Relaxed surfaces of Ag3Pd4 (R-3m)

Miller indices refer to the conventional cell with roughly a = 2.8 Å, c = 48.4 Å. A slab's termination, or an adsorbate's site, needn't be the most stable one. Unless it was free, the lattice is the bulk crystal's, which may come from another functional.

A (0001) slab with O added as an adsorbate (Ag21OPd28), relaxed in RPBE with the first 28 atoms held:
50
Lattice="-1.4356 7.4598 0 -7.1782 2.4866 0 0 0 28.5282" pbc="T T F"
Ag 0 0 5.96
Ag -4.307 2.487 5.96
Ag -1.436 2.487 5.96
Ag -5.743 4.973 5.96
Ag -2.871 4.973 5.96
Ag -7.178 7.46 5.96
Ag -4.307 7.46 5.96
Pd -1.436 0.829 8.312
Pd -5.743 3.315 8.312
Pd -2.871 3.315 8.312
Pd -7.178 5.802 8.312
Pd -4.307 5.802 8.312
Pd -1.436 5.802 8.312
Pd -5.743 8.289 8.312
Pd -2.871 1.658 10.606
Pd -7.178 4.144 10.606
Pd -4.307 4.144 10.606
Pd -1.436 4.144 10.606
Pd -5.743 6.631 10.606
Pd -2.871 6.631 10.606
Pd -7.178 9.117 10.606
Ag 0 0 12.972
Ag -4.307 2.487 12.972
Ag -1.436 2.487 12.972
Ag -5.743 4.973 12.972
Ag -2.871 4.973 12.972
Ag -7.178 7.46 12.972
Ag -4.307 7.46 12.972
Pd -5.748 3.315 15.337
Pd -2.869 3.311 15.337
Pd -7.177 5.799 15.338
Pd -4.304 5.806 15.337
Pd -1.439 5.803 15.338
Pd -5.74 8.291 15.338
Pd -1.436 0.829 15.359
Ag -2.873 1.66 17.738
Ag -7.175 4.144 17.738
Ag -4.307 4.144 17.686
Ag -1.435 4.141 17.694
Ag -5.739 6.633 17.694
Ag -2.873 6.628 17.738
Ag -7.181 9.119 17.694
Pd -4.349 2.507 20.04
Pd -2.868 4.926 20.04
Pd -5.704 4.999 20.04
Pd -7.178 7.46 20.011
Pd -1.421 2.586 20.161
Pd -4.401 7.423 20.161
Pd -8.535 9.884 20.161
O -1.436 0.829 21.113

A (0001) slab with O added as an adsorbate (Ag21OPd28), relaxed in RPBE with the first 28 atoms held:
50
Lattice="-1.4356 7.4598 0 -7.1782 2.4866 0 0 0 28.5282" pbc="T T F"
Ag 0 0 5.96
Ag -4.307 2.487 5.96
Ag -1.436 2.487 5.96
Ag -5.743 4.973 5.96
Ag -2.871 4.973 5.96
Ag -7.178 7.46 5.96
Ag -4.307 7.46 5.96
Pd -1.436 0.829 8.312
Pd -5.743 3.315 8.312
Pd -2.871 3.315 8.312
Pd -7.178 5.802 8.312
Pd -4.307 5.802 8.312
Pd -1.436 5.802 8.312
Pd -5.743 8.289 8.312
Pd -2.871 1.658 10.606
Pd -7.178 4.144 10.606
Pd -4.307 4.144 10.606
Pd -1.436 4.144 10.606
Pd -5.743 6.631 10.606
Pd -2.871 6.631 10.606
Pd -7.178 9.117 10.606
Ag 0 0 12.972
Ag -4.307 2.487 12.972
Ag -1.436 2.487 12.972
Ag -5.743 4.973 12.972
Ag -2.871 4.973 12.972
Ag -7.178 7.46 12.972
Ag -4.307 7.46 12.972
Pd -1.438 0.831 15.349
Pd -5.743 3.314 15.34
Pd -2.872 3.312 15.349
Pd -7.18 5.803 15.34
Pd -4.305 5.803 15.34
Pd -1.436 5.802 15.344
Pd -5.74 8.29 15.349
Ag -2.871 1.658 17.748
Ag -7.179 4.142 17.714
Ag -4.305 4.145 17.714
Ag -1.439 4.138 17.716
Ag -5.744 6.632 17.714
Ag -2.875 6.637 17.716
Ag -7.171 9.117 17.716
Pd -5.743 4.973 20.048
Pd -7.14 2.473 20.056
Pd -2.879 5.013 20.056
Pd -7.209 7.433 20.056
Pd -1.331 2.526 20.177
Pd -4.393 2.558 20.177
Pd -4.325 7.35 20.177
O -2.871 1.658 21.101
